Relaxed structures from a DFT study of an adlayer of Cp on Si-terminated MnP-type RhSi(011) (axes b < a < c)

They can include metastable forms and reference structures, such as a clean host or a free molecule. Learned potentials proposed many of the starting structures, and made any amorphous part.

A slab (C5H5Rh48Si48), relaxed in rev-vdW-DF2 with the first 48 atoms held:
106
Lattice="13.2151 0 0 -5.5688 11.9845 0 0 0 25" pbc="T T F"
Si 12.645 1.027 6
Si 5.431 1.414 6
Si 7.949 4.023 6
Si 0.735 4.41 6
Si 3.253 7.019 6
Si 9.255 7.406 6
Si -1.443 10.016 6
Si 4.559 10.403 6
Rh 10.353 0.718 6.726
Rh 1.421 2.201 6.726
Rh 5.657 3.714 6.726
Rh 9.94 5.197 6.726
Rh 0.961 6.71 6.726
Rh 5.244 8.194 6.726
Rh -3.735 9.707 6.726
Rh 0.548 11.19 6.726
Rh 3.475 0.243 6.992
Rh 7.711 1.756 6.992
Rh -1.221 3.239 6.992
Rh 3.015 4.752 6.992
Rh 7.298 6.235 6.992
Rh -1.681 7.748 6.992
Rh 2.602 9.231 6.992
Rh 6.838 10.744 6.992
Si 3.701 2.543 7.718
Si 9.702 2.93 7.718
Si -0.995 5.539 7.718
Si 5.006 5.926 7.718
Si 7.524 8.535 7.718
Si 0.31 8.922 7.718
Si 2.828 11.531 7.718
Si -4.386 11.918 7.718
Si 0.161 2.173 8.795
Si 6.162 2.559 8.795
Si 8.68 5.169 8.795
Si 1.466 5.556 8.795
Si 3.984 8.165 8.795
Si -3.23 8.552 8.795
Si -0.712 11.161 8.795
Si 5.289 11.548 8.795
Rh 6.848 0.35 9.521
Rh 11.084 1.863 9.521
Rh 2.152 3.346 9.521
Rh 6.388 4.859 9.521
Rh -2.544 6.343 9.521
Rh 1.692 7.856 9.521
Rh 5.975 9.339 9.521
Rh -3.004 10.852 9.521
Rh 4.229 1.395 9.723
Rh 8.44 2.918 9.732
Rh -0.472 4.391 9.731
Rh 3.748 5.92 9.736
Rh 8.05 7.383 9.717
Rh -0.952 8.917 9.729
Rh 3.356 10.383 9.727
Rh 7.563 11.904 9.75
Si 9.125 0.703 10.477
Si 1.953 1.074 10.451
Si 4.43 3.703 10.491
Si 10.451 4.073 10.48
Si -0.269 6.702 10.476
Si 5.764 7.085 10.477
Si 8.24 9.707 10.486
Si 1.057 10.072 10.473
Si 11.692 0.789 11.649
Si 5.609 0.465 11.663
Si 0.928 3.468 11.67
Si 7.004 3.78 11.669
Si 9.427 6.426 11.652
Si 2.307 6.771 11.663
Si 4.788 9.415 11.685
Si -2.434 9.799 11.71
Rh 3.313 0.164 12.236
Rh 7.119 6.143 12.227
Rh -1.693 7.57 12.239
Rh 2.447 9.15 12.239
Rh 7.714 1.568 12.26
Rh -1.377 3.159 12.259
Rh 3.016 4.564 12.269
Rh 6.818 10.575 12.329
Rh 0.706 1.154 12.407
Rh 8.819 8.586 12.404
Rh 5.019 2.638 12.507
Rh 9.237 4.152 12.501
Rh 0.312 5.639 12.504
Rh 4.528 7.144 12.459
Rh -0.167 10.151 12.488
Rh 4.145 11.616 12.495
Si 9.938 1.94 13.039
Si 2.702 2.312 13.048
Si -1.986 5.339 13.037
Si 0.541 7.948 13.023
Si 1.837 11.317 13.028
Si 5.248 4.947 13.071
Si 6.538 8.303 13.239
Si -4.149 10.938 13.228
C 6.866 10.504 14.562
H 6.134 11.274 14.825
C 6.535 9.078 15.012
C -4.899 10.779 15.007
H 5.573 8.947 15.532
H -4.759 11.718 15.568
C 7.756 8.606 15.72
C 8.739 9.533 15.703
H 7.851 7.6 16.13
H -3.472 9.39 16.105

A slab (C5H5Rh48Si48), relaxed in rev-vdW-DF2 with the first 48 atoms held:
106
Lattice="13.2151 0 0 -5.5688 11.9845 0 0 0 25" pbc="T T F"
Si 12.645 1.027 6
Si 5.431 1.414 6
Si 7.949 4.023 6
Si 0.735 4.41 6
Si 3.253 7.019 6
Si 9.255 7.406 6
Si -1.443 10.016 6
Si 4.559 10.403 6
Rh 10.353 0.718 6.726
Rh 1.421 2.201 6.726
Rh 5.657 3.714 6.726
Rh 9.94 5.197 6.726
Rh 0.961 6.71 6.726
Rh 5.244 8.194 6.726
Rh -3.735 9.707 6.726
Rh 0.548 11.19 6.726
Rh 3.475 0.243 6.992
Rh 7.711 1.756 6.992
Rh -1.221 3.239 6.992
Rh 3.015 4.752 6.992
Rh 7.298 6.235 6.992
Rh -1.681 7.748 6.992
Rh 2.602 9.231 6.992
Rh 6.838 10.744 6.992
Si 3.701 2.543 7.718
Si 9.702 2.93 7.718
Si -0.995 5.539 7.718
Si 5.006 5.926 7.718
Si 7.524 8.535 7.718
Si 0.31 8.922 7.718
Si 2.828 11.531 7.718
Si -4.386 11.918 7.718
Si 0.161 2.173 8.795
Si 6.162 2.559 8.795
Si 8.68 5.169 8.795
Si 1.466 5.556 8.795
Si 3.984 8.165 8.795
Si -3.23 8.552 8.795
Si -0.712 11.161 8.795
Si 5.289 11.548 8.795
Rh 6.848 0.35 9.521
Rh 11.084 1.863 9.521
Rh 2.152 3.346 9.521
Rh 6.388 4.859 9.521
Rh -2.544 6.343 9.521
Rh 1.692 7.856 9.521
Rh 5.975 9.339 9.521
Rh -3.004 10.852 9.521
Rh 4.222 1.392 9.724
Rh 8.44 2.922 9.731
Rh -0.473 4.39 9.73
Rh 3.747 5.916 9.733
Rh -0.953 8.916 9.725
Rh 3.347 10.382 9.73
Rh 7.569 11.914 9.721
Rh 8.055 7.398 9.753
Si 9.121 0.708 10.475
Si 1.936 1.074 10.478
Si 4.428 3.701 10.484
Si 10.446 4.077 10.478
Si -0.262 6.701 10.469
Si 5.752 7.072 10.501
Si 8.27 9.707 10.493
Si 1.051 10.073 10.475
Si 5.595 0.466 11.663
Si 11.698 0.778 11.653
Si 0.923 3.453 11.669
Si 6.997 3.798 11.666
Si 9.423 6.432 11.661
Si 2.325 6.787 11.666
Si 4.742 9.448 11.661
Si -2.443 9.808 11.682
Rh -1.685 7.563 12.227
Rh 6.849 10.555 12.214
Rh 3.301 0.169 12.253
Rh 7.702 1.58 12.253
Rh -1.385 3.159 12.251
Rh 3.011 4.573 12.265
Rh 7.12 6.151 12.29
Rh 2.435 9.161 12.255
Rh 0.698 1.155 12.468
Rh 5.008 2.642 12.503
Rh 9.23 4.158 12.503
Rh 0.32 5.635 12.491
Rh 4.542 7.174 12.528
Rh 8.84 8.585 12.5
Rh -0.178 10.152 12.485
Rh 4.132 11.621 12.492
Si 9.933 1.941 13.033
Si -1.978 5.332 13.031
Si 0.538 7.946 13.019
Si 1.821 11.333 13.032
Si 2.699 2.321 13.056
Si 5.234 4.944 13.065
Si 6.542 8.365 13.072
Si -4.195 10.953 13.255
H -2.608 8.655 14.703
C -3.62 9.003 14.906
H 8.491 7.114 15.242
C -3.98 10.419 15.174
C 8.507 8.203 15.268
H -3.225 11.098 15.589
C 7.47 9.052 15.803
C 7.904 10.357 15.778
H 7.331 11.229 16.088
H 6.504 8.707 16.169

A slab (C5H5Rh48Si48), relaxed in rev-vdW-DF2 with the first 48 atoms held:
106
Lattice="13.2151 0 0 -5.5688 11.9845 0 0 0 25" pbc="T T F"
Si 12.645 1.027 6
Si 5.431 1.414 6
Si 7.949 4.023 6
Si 0.735 4.41 6
Si 3.253 7.019 6
Si 9.255 7.406 6
Si -1.443 10.016 6
Si 4.559 10.403 6
Rh 10.353 0.718 6.726
Rh 1.421 2.201 6.726
Rh 5.657 3.714 6.726
Rh 9.94 5.197 6.726
Rh 0.961 6.71 6.726
Rh 5.244 8.194 6.726
Rh -3.735 9.707 6.726
Rh 0.548 11.19 6.726
Rh 3.475 0.243 6.992
Rh 7.711 1.756 6.992
Rh -1.221 3.239 6.992
Rh 3.015 4.752 6.992
Rh 7.298 6.235 6.992
Rh -1.681 7.748 6.992
Rh 2.602 9.231 6.992
Rh 6.838 10.744 6.992
Si 3.701 2.543 7.718
Si 9.702 2.93 7.718
Si -0.995 5.539 7.718
Si 5.006 5.926 7.718
Si 7.524 8.535 7.718
Si 0.31 8.922 7.718
Si 2.828 11.531 7.718
Si -4.386 11.918 7.718
Si 0.161 2.173 8.795
Si 6.162 2.559 8.795
Si 8.68 5.169 8.795
Si 1.466 5.556 8.795
Si 3.984 8.165 8.795
Si -3.23 8.552 8.795
Si -0.712 11.161 8.795
Si 5.289 11.548 8.795
Rh 6.848 0.35 9.521
Rh 11.084 1.863 9.521
Rh 2.152 3.346 9.521
Rh 6.388 4.859 9.521
Rh -2.544 6.343 9.521
Rh 1.692 7.856 9.521
Rh 5.975 9.339 9.521
Rh -3.004 10.852 9.521
Rh 4.222 1.392 9.723
Rh 8.44 2.922 9.731
Rh -0.473 4.391 9.73
Rh 3.747 5.916 9.733
Rh -0.953 8.916 9.725
Rh 3.347 10.382 9.73
Rh 7.569 11.914 9.721
Rh 8.055 7.398 9.753
Si 9.121 0.709 10.475
Si 1.935 1.074 10.477
Si 4.428 3.701 10.484
Si 10.446 4.077 10.478
Si -0.263 6.702 10.47
Si 5.752 7.072 10.501
Si 8.27 9.706 10.493
Si 1.051 10.073 10.475
Si 5.596 0.467 11.663
Si 11.698 0.779 11.653
Si 0.923 3.454 11.669
Si 6.997 3.799 11.666
Si 9.423 6.434 11.662
Si 2.325 6.787 11.666
Si 4.742 9.448 11.661
Si -2.443 9.808 11.683
Rh -1.685 7.564 12.229
Rh 6.849 10.556 12.215
Rh 3.302 0.17 12.251
Rh 7.702 1.581 12.254
Rh -1.385 3.159 12.251
Rh 3.011 4.574 12.265
Rh 7.12 6.152 12.289
Rh 2.435 9.162 12.255
Rh 0.698 1.155 12.467
Rh 5.008 2.642 12.503
Rh 9.23 4.159 12.503
Rh 0.32 5.635 12.492
Rh 4.542 7.175 12.528
Rh 8.839 8.587 12.501
Rh -0.178 10.152 12.486
Rh 4.132 11.622 12.492
Si 9.934 1.942 13.033
Si -1.978 5.333 13.031
Si 0.538 7.946 13.02
Si 1.822 11.333 13.032
Si 2.699 2.321 13.055
Si 5.234 4.944 13.065
Si 6.542 8.366 13.071
Si -4.192 10.954 13.254
H -2.629 8.642 14.719
C -3.634 9.008 14.924
C -3.971 10.431 15.175
H 8.445 7.141 15.279
C 8.481 8.23 15.295
H -3.205 11.104 15.577
C 7.457 9.101 15.818
C 7.912 10.398 15.779
H 7.353 11.284 16.078
H 6.484 8.777 16.185

A slab (C5H5Rh48Si48), relaxed in rev-vdW-DF2 with the first 48 atoms held:
106
Lattice="13.2151 0 0 -5.5688 11.9845 0 0 0 25" pbc="T T F"
Si 12.645 1.027 6
Si 5.431 1.414 6
Si 7.949 4.023 6
Si 0.735 4.41 6
Si 3.253 7.019 6
Si 9.255 7.406 6
Si -1.443 10.016 6
Si 4.559 10.403 6
Rh 10.353 0.718 6.726
Rh 1.421 2.201 6.726
Rh 5.657 3.714 6.726
Rh 9.94 5.197 6.726
Rh 0.961 6.71 6.726
Rh 5.244 8.194 6.726
Rh -3.735 9.707 6.726
Rh 0.548 11.19 6.726
Rh 3.475 0.243 6.992
Rh 7.711 1.756 6.992
Rh -1.221 3.239 6.992
Rh 3.015 4.752 6.992
Rh 7.298 6.235 6.992
Rh -1.681 7.748 6.992
Rh 2.602 9.231 6.992
Rh 6.838 10.744 6.992
Si 3.701 2.543 7.718
Si 9.702 2.93 7.718
Si -0.995 5.539 7.718
Si 5.006 5.926 7.718
Si 7.524 8.535 7.718
Si 0.31 8.922 7.718
Si 2.828 11.531 7.718
Si -4.386 11.918 7.718
Si 0.161 2.173 8.795
Si 6.162 2.559 8.795
Si 8.68 5.169 8.795
Si 1.466 5.556 8.795
Si 3.984 8.165 8.795
Si -3.23 8.552 8.795
Si -0.712 11.161 8.795
Si 5.289 11.548 8.795
Rh 6.848 0.35 9.521
Rh 11.084 1.863 9.521
Rh 2.152 3.346 9.521
Rh 6.388 4.859 9.521
Rh -2.544 6.343 9.521
Rh 1.692 7.856 9.521
Rh 5.975 9.339 9.521
Rh -3.004 10.852 9.521
Rh 4.224 1.395 9.731
Rh 8.444 2.924 9.736
Rh -0.469 4.387 9.717
Rh 3.744 5.921 9.729
Rh 8.052 7.387 9.727
Rh 3.356 10.383 9.722
Rh 7.567 11.906 9.732
Rh -0.957 8.908 9.75
Si 9.126 0.707 10.491
Si 1.932 1.077 10.48
Si 4.427 3.706 10.476
Si 10.46 4.089 10.477
Si -0.279 6.711 10.487
Si 5.753 7.076 10.472
Si 8.252 9.691 10.477
Si 1.08 10.062 10.451
Si -2.396 9.777 11.649
Si 5.624 0.472 11.67
Si 11.7 0.784 11.669
Si 0.908 3.43 11.652
Si 7.004 3.775 11.663
Si 9.485 6.419 11.686
Si 2.263 6.803 11.71
Si 4.737 9.453 11.663
Rh -1.4 3.146 12.227
Rh 3.003 4.574 12.239
Rh 7.144 6.154 12.239
Rh 2.441 9.153 12.236
Rh 3.32 0.163 12.259
Rh 7.712 1.568 12.269
Rh -1.7 7.578 12.33
Rh 6.842 10.556 12.26
Rh 0.3 5.59 12.403
Rh -0.166 10.142 12.407
Rh 0.718 1.155 12.501
Rh 5.009 2.643 12.503
Rh 9.225 4.148 12.459
Rh 4.529 7.155 12.487
Rh 8.841 8.62 12.495
Rh 4.146 11.626 12.507
Si 2.71 2.343 13.036
Si 5.237 4.952 13.022
Si 6.534 8.32 13.028
Si -4.15 10.929 13.039
Si 1.83 11.3 13.048
Si 9.945 1.951 13.072
Si -1.98 5.307 13.24
Si 0.548 7.941 13.228
C -1.651 7.506 14.563
H -2.383 8.277 14.827
C -1.982 6.08 15.013
C -0.201 7.781 15.006
H 10.272 5.95 15.534
H -0.061 8.72 15.568
C -0.76 5.608 15.721
C 0.223 6.535 15.703
H -0.664 4.602 16.131
H 1.227 6.392 16.105

A slab (C10H10Rh48Si48), relaxed in rev-vdW-DF2 with the first 48 atoms held:
116
Lattice="13.2151 0 0 -5.5688 11.9845 0 0 0 25" pbc="T T F"
Si 12.645 1.027 6
Si 5.431 1.414 6
Si 7.949 4.023 6
Si 0.735 4.41 6
Si 3.253 7.019 6
Si 9.255 7.406 6
Si -1.443 10.016 6
Si 4.559 10.403 6
Rh 10.353 0.718 6.726
Rh 1.421 2.201 6.726
Rh 5.657 3.714 6.726
Rh 9.94 5.197 6.726
Rh 0.961 6.71 6.726
Rh 5.244 8.194 6.726
Rh -3.735 9.707 6.726
Rh 0.548 11.19 6.726
Rh 3.475 0.243 6.992
Rh 7.711 1.756 6.992
Rh -1.221 3.239 6.992
Rh 3.015 4.752 6.992
Rh 7.298 6.235 6.992
Rh -1.681 7.748 6.992
Rh 2.602 9.231 6.992
Rh 6.838 10.744 6.992
Si 3.701 2.543 7.718
Si 9.702 2.93 7.718
Si -0.995 5.539 7.718
Si 5.006 5.926 7.718
Si 7.524 8.535 7.718
Si 0.31 8.922 7.718
Si 2.828 11.531 7.718
Si -4.386 11.918 7.718
Si 0.161 2.173 8.795
Si 6.162 2.559 8.795
Si 8.68 5.169 8.795
Si 1.466 5.556 8.795
Si 3.984 8.165 8.795
Si -3.23 8.552 8.795
Si -0.712 11.161 8.795
Si 5.289 11.548 8.795
Rh 6.848 0.35 9.521
Rh 11.084 1.863 9.521
Rh 2.152 3.346 9.521
Rh 6.388 4.859 9.521
Rh -2.544 6.343 9.521
Rh 1.692 7.856 9.521
Rh 5.975 9.339 9.521
Rh -3.004 10.852 9.521
Rh 4.234 1.393 9.724
Rh 8.44 2.917 9.733
Rh -0.471 4.396 9.736
Rh 3.744 5.921 9.733
Rh 8.05 7.38 9.716
Rh -0.948 8.931 9.748
Rh 3.368 10.386 9.698
Rh 7.561 11.906 9.75
Si 1.954 1.075 10.447
Si 1.079 10.073 10.447
Si 9.118 0.701 10.471
Si 4.427 3.705 10.482
Si 10.45 4.072 10.486
Si -0.256 6.702 10.496
Si 5.76 7.081 10.469
Si 8.231 9.705 10.477
Si 5.633 0.414 11.697
Si 11.675 0.785 11.655
Si 0.912 3.471 11.678
Si 7.005 3.76 11.672
Si 9.42 6.402 11.654
Si 2.258 6.784 11.709
Si 4.77 9.399 11.673
Si -2.474 9.769 11.69
Rh 2.427 9.14 12.138
Rh 3.301 0.144 12.227
Rh 7.697 1.539 12.244
Rh 7.109 6.13 12.222
Rh -1.709 7.538 12.2
Rh -1.388 3.153 12.259
Rh 3.005 4.56 12.26
Rh 6.804 10.566 12.315
Rh 0.697 1.146 12.398
Rh 4.509 7.128 12.442
Rh 8.8 8.569 12.392
Rh -0.236 10.089 12.436
Rh 5.013 2.617 12.487
Rh 9.23 4.138 12.505
Rh 0.308 5.643 12.53
Rh 4.13 11.591 12.459
Si 2.7 2.302 13.025
Si 9.908 1.911 13.053
Si 5.237 4.93 13.056
Si -1.996 5.338 13.075
Si 0.55 7.967 13.232
Si 6.514 8.291 13.228
Si -4.174 10.925 13.218
Si 1.846 11.237 13.197
C 6.846 10.504 14.54
C 0.023 10.209 14.715
H -0.988 10.615 14.816
H 6.121 11.282 14.805
C 6.499 9.08 14.994
C -4.918 10.768 15
C 0.327 8.79 15.076
C 1.203 11.028 15.09
H 6.611 0.051 15.493
H -0.495 8.209 15.521
H 5.527 8.962 15.498
H -4.779 11.711 15.556
C 7.701 8.61 15.735
C 8.692 9.527 15.722
C 1.636 8.835 15.755
C 2.128 10.101 15.767
H 2.159 7.948 16.115
H -3.529 9.379 16.15
H 3.107 10.397 16.146
H 7.779 7.608 16.16

A slab (C10H10Rh48Si48), relaxed in rev-vdW-DF2 with the first 48 atoms held:
116
Lattice="13.2151 0 0 -5.5688 11.9845 0 0 0 25" pbc="T T F"
Si 12.645 1.027 6
Si 5.431 1.414 6
Si 7.949 4.023 6
Si 0.735 4.41 6
Si 3.253 7.019 6
Si 9.255 7.406 6
Si -1.443 10.016 6
Si 4.559 10.403 6
Rh 10.353 0.718 6.726
Rh 1.421 2.201 6.726
Rh 5.657 3.714 6.726
Rh 9.94 5.197 6.726
Rh 0.961 6.71 6.726
Rh 5.244 8.194 6.726
Rh -3.735 9.707 6.726
Rh 0.548 11.19 6.726
Rh 3.475 0.243 6.992
Rh 7.711 1.756 6.992
Rh -1.221 3.239 6.992
Rh 3.015 4.752 6.992
Rh 7.298 6.235 6.992
Rh -1.681 7.748 6.992
Rh 2.602 9.231 6.992
Rh 6.838 10.744 6.992
Si 3.701 2.543 7.718
Si 9.702 2.93 7.718
Si -0.995 5.539 7.718
Si 5.006 5.926 7.718
Si 7.524 8.535 7.718
Si 0.31 8.922 7.718
Si 2.828 11.531 7.718
Si -4.386 11.918 7.718
Si 0.161 2.173 8.795
Si 6.162 2.559 8.795
Si 8.68 5.169 8.795
Si 1.466 5.556 8.795
Si 3.984 8.165 8.795
Si -3.23 8.552 8.795
Si -0.712 11.161 8.795
Si 5.289 11.548 8.795
Rh 6.848 0.35 9.521
Rh 11.084 1.863 9.521
Rh 2.152 3.346 9.521
Rh 6.388 4.859 9.521
Rh -2.544 6.343 9.521
Rh 1.692 7.856 9.521
Rh 5.975 9.339 9.521
Rh -3.004 10.852 9.521
Rh 4.229 1.394 9.722
Rh 8.442 2.919 9.734
Rh 3.744 5.923 9.727
Rh 8.047 7.381 9.715
Rh -0.953 8.921 9.721
Rh 3.356 10.38 9.72
Rh 7.561 11.906 9.749
Rh -0.464 4.401 9.753
Si 1.95 1.072 10.448
Si 9.124 0.699 10.477
Si 4.434 3.704 10.477
Si 10.451 4.068 10.497
Si -0.254 6.711 10.49
Si 5.757 7.085 10.47
Si 8.237 9.707 10.478
Si 1.064 10.062 10.468
Si 9.423 6.415 11.649
Si 5.607 0.452 11.669
Si 11.675 0.79 11.652
Si 0.907 3.438 11.669
Si 7.009 3.774 11.673
Si 2.244 6.793 11.68
Si 4.766 9.409 11.686
Si -2.443 9.779 11.7
Rh 3.305 0.152 12.224
Rh 3.005 4.551 12.23
Rh 7.109 6.14 12.218
Rh -1.687 7.555 12.2
Rh 2.433 9.145 12.227
Rh 7.705 1.559 12.258
Rh -1.398 3.142 12.284
Rh 6.806 10.568 12.317
Rh 0.696 1.14 12.406
Rh 4.502 7.133 12.442
Rh 8.806 8.574 12.391
Rh 5.012 2.631 12.495
Rh 9.234 4.156 12.524
Rh 0.307 5.589 12.501
Rh -0.189 10.133 12.451
Rh 4.133 11.611 12.493
Si 2.7 2.297 13.036
Si 5.234 4.944 13.046
Si 1.821 11.286 13.038
Si 9.925 1.93 13.06
Si -1.987 5.359 13.058
Si 0.498 7.958 13.234
Si 6.519 8.293 13.229
Si -4.156 10.917 13.22
C 6.856 10.501 14.544
H 2.053 5.654 14.72
H 6.127 11.272 14.815
C 1.05 6.026 14.925
C 6.519 9.074 14.998
C -4.909 10.772 14.999
C 0.718 7.454 15.163
H -0.094 4.168 15.291
C -0.054 5.256 15.302
H 5.55 8.953 15.509
H -4.77 11.719 15.547
H 1.485 8.129 15.557
C 7.726 8.612 15.736
C 8.709 9.537 15.725
C -1.075 6.135 15.816
C -0.615 7.43 15.766
H -1.169 8.322 16.055
H -2.052 5.818 16.18
H 7.811 7.611 16.163
H -3.511 9.399 16.151

A slab (C10H10Rh48Si48), relaxed in rev-vdW-DF2 with the first 48 atoms held:
116
Lattice="13.2151 0 0 -5.5688 11.9845 0 0 0 25" pbc="T T F"
Si 12.645 1.027 6
Si 5.431 1.414 6
Si 7.949 4.023 6
Si 0.735 4.41 6
Si 3.253 7.019 6
Si 9.255 7.406 6
Si -1.443 10.016 6
Si 4.559 10.403 6
Rh 10.353 0.718 6.726
Rh 1.421 2.201 6.726
Rh 5.657 3.714 6.726
Rh 9.94 5.197 6.726
Rh 0.961 6.71 6.726
Rh 5.244 8.194 6.726
Rh -3.735 9.707 6.726
Rh 0.548 11.19 6.726
Rh 3.475 0.243 6.992
Rh 7.711 1.756 6.992
Rh -1.221 3.239 6.992
Rh 3.015 4.752 6.992
Rh 7.298 6.235 6.992
Rh -1.681 7.748 6.992
Rh 2.602 9.231 6.992
Rh 6.838 10.744 6.992
Si 3.701 2.543 7.718
Si 9.702 2.93 7.718
Si -0.995 5.539 7.718
Si 5.006 5.926 7.718
Si 7.524 8.535 7.718
Si 0.31 8.922 7.718
Si 2.828 11.531 7.718
Si -4.386 11.918 7.718
Si 0.161 2.173 8.795
Si 6.162 2.559 8.795
Si 8.68 5.169 8.795
Si 1.466 5.556 8.795
Si 3.984 8.165 8.795
Si -3.23 8.552 8.795
Si -0.712 11.161 8.795
Si 5.289 11.548 8.795
Rh 6.848 0.35 9.521
Rh 11.084 1.863 9.521
Rh 2.152 3.346 9.521
Rh 6.388 4.859 9.521
Rh -2.544 6.343 9.521
Rh 1.692 7.856 9.521
Rh 5.975 9.339 9.521
Rh -3.004 10.852 9.521
Rh 4.234 1.393 9.72
Rh 8.434 2.913 9.747
Rh -0.467 4.39 9.724
Rh 3.746 5.917 9.735
Rh 8.051 7.381 9.716
Rh -0.951 8.92 9.733
Rh 3.359 10.377 9.712
Rh 7.559 11.908 9.744
Si 1.952 1.072 10.443
Si 9.114 0.712 10.477
Si 4.428 3.697 10.482
Si 10.473 4.062 10.451
Si -0.269 6.7 10.484
Si 5.765 7.078 10.473
Si 8.239 9.709 10.476
Si 1.069 10.079 10.47
Si 6.984 3.768 11.649
Si 5.649 0.414 11.688
Si 11.638 0.8 11.694
Si 0.914 3.459 11.671
Si 9.432 6.419 11.66
Si 2.298 6.754 11.669
Si 4.774 9.382 11.679
Si -2.439 9.779 11.711
Rh 3.315 0.148 12.217
Rh -1.385 3.146 12.236
Rh 7.121 6.129 12.221
Rh -1.699 7.55 12.242
Rh 2.428 9.126 12.207
Rh 7.684 1.567 12.308
Rh 3.013 4.544 12.262
Rh 6.804 10.565 12.292
Rh 0.691 1.141 12.39
Rh 9.22 4.125 12.404
Rh 8.809 8.579 12.392
Rh -0.179 10.128 12.447
Rh 4.12 11.566 12.392
Rh 5.016 2.617 12.492
Rh 0.31 5.63 12.506
Rh 4.526 7.123 12.454
Si 2.696 2.287 13.031
Si -2.002 5.295 13.044
Si 0.544 7.941 13.049
Si 5.244 4.929 13.067
Si 9.927 1.919 13.238
Si 6.535 8.296 13.228
Si -4.163 10.929 13.211
Si 1.846 11.275 13.236
C 7.702 1.511 14.528
C 6.846 10.508 14.528
H 6.955 2.27 14.788
H 6.104 11.277 14.764
C 7.382 0.084 14.999
C 9.137 1.816 15.011
C 6.512 9.088 14.994
C -4.927 10.794 14.989
H 9.25 2.79 15.518
H 5.538 8.967 15.495
H -4.795 11.747 15.531
H 0.831 11.941 15.482
C 7.719 8.636 15.739
C 8.698 9.566 15.725
C 9.524 0.624 15.814
C 2.996 11.659 15.806
H 7.809 7.64 16.175
H -3.522 9.434 16.151
H 10.487 0.538 16.32
H 3.077 10.683 16.288

A slab (C10H10Rh48Si48), relaxed in rev-vdW-DF2 with the first 48 atoms held:
116
Lattice="13.2151 0 0 -5.5688 11.9845 0 0 0 25" pbc="T T F"
Si 12.645 1.027 6
Si 5.431 1.414 6
Si 7.949 4.023 6
Si 0.735 4.41 6
Si 3.253 7.019 6
Si 9.255 7.406 6
Si -1.443 10.016 6
Si 4.559 10.403 6
Rh 10.353 0.718 6.726
Rh 1.421 2.201 6.726
Rh 5.657 3.714 6.726
Rh 9.94 5.197 6.726
Rh 0.961 6.71 6.726
Rh 5.244 8.194 6.726
Rh -3.735 9.707 6.726
Rh 0.548 11.19 6.726
Rh 3.475 0.243 6.992
Rh 7.711 1.756 6.992
Rh -1.221 3.239 6.992
Rh 3.015 4.752 6.992
Rh 7.298 6.235 6.992
Rh -1.681 7.748 6.992
Rh 2.602 9.231 6.992
Rh 6.838 10.744 6.992
Si 3.701 2.543 7.718
Si 9.702 2.93 7.718
Si -0.995 5.539 7.718
Si 5.006 5.926 7.718
Si 7.524 8.535 7.718
Si 0.31 8.922 7.718
Si 2.828 11.531 7.718
Si -4.386 11.918 7.718
Si 0.161 2.173 8.795
Si 6.162 2.559 8.795
Si 8.68 5.169 8.795
Si 1.466 5.556 8.795
Si 3.984 8.165 8.795
Si -3.23 8.552 8.795
Si -0.712 11.161 8.795
Si 5.289 11.548 8.795
Rh 6.848 0.35 9.521
Rh 11.084 1.863 9.521
Rh 2.152 3.346 9.521
Rh 6.388 4.859 9.521
Rh -2.544 6.343 9.521
Rh 1.692 7.856 9.521
Rh 5.975 9.339 9.521
Rh -3.004 10.852 9.521
Rh 4.234 1.394 9.718
Rh 8.438 2.916 9.725
Rh -0.472 4.393 9.734
Rh 3.747 5.916 9.734
Rh 8.051 7.382 9.716
Rh -0.948 8.929 9.748
Rh 3.359 10.385 9.719
Rh 7.562 11.903 9.746
Si 1.953 1.077 10.44
Si 9.114 0.703 10.471
Si 4.432 3.699 10.482
Si 10.449 4.07 10.48
Si -0.273 6.7 10.492
Si 5.765 7.081 10.471
Si 8.241 9.703 10.48
Si 1.058 10.089 10.489
Si 5.649 0.412 11.681
Si 11.68 0.782 11.651
Si 0.919 3.467 11.674
Si 7.008 3.758 11.668
Si 9.434 6.411 11.654
Si 2.301 6.765 11.661
Si 4.772 9.395 11.678
Si -2.446 9.774 11.709
Rh 3.304 0.151 12.208
Rh 7.715 1.551 12.244
Rh 7.119 6.128 12.22
Rh 2.43 9.149 12.203
Rh -1.382 3.147 12.258
Rh 3.017 4.552 12.259
Rh -1.699 7.545 12.258
Rh 6.808 10.562 12.303
Rh 0.701 1.144 12.393
Rh 8.811 8.573 12.4
Rh 5.019 2.61 12.487
Rh 9.237 4.138 12.5
Rh 0.318 5.638 12.523
Rh 4.525 7.126 12.45
Rh -0.205 10.124 12.493
Rh 4.135 11.587 12.459
Si 9.917 1.911 13.049
Si 2.704 2.298 13.029
Si 0.559 7.953 13.05
Si 5.25 4.923 13.06
Si -1.99 5.324 13.053
Si 6.532 8.291 13.233
Si -4.168 10.925 13.22
Si 1.862 11.284 13.241
C 6.835 10.517 14.528
H -0.904 11.694 14.716
H 6.098 11.287 14.785
C -0.131 10.956 14.929
C 6.503 9.094 14.994
C -4.938 10.806 14.999
C 1.296 11.284 15.169
H -1.296 9.108 15.29
C -0.339 9.627 15.309
H 5.525 8.97 15.486
H -4.813 11.768 15.525
H 7.136 0.289 15.552
C 7.695 8.659 15.773
C 0.897 9.097 15.829
C 8.67 9.593 15.767
C 1.858 10.079 15.78
H 2.9 9.973 16.078
H 7.778 7.67 16.228
H 1.04 8.081 16.194
H -3.566 9.477 16.234
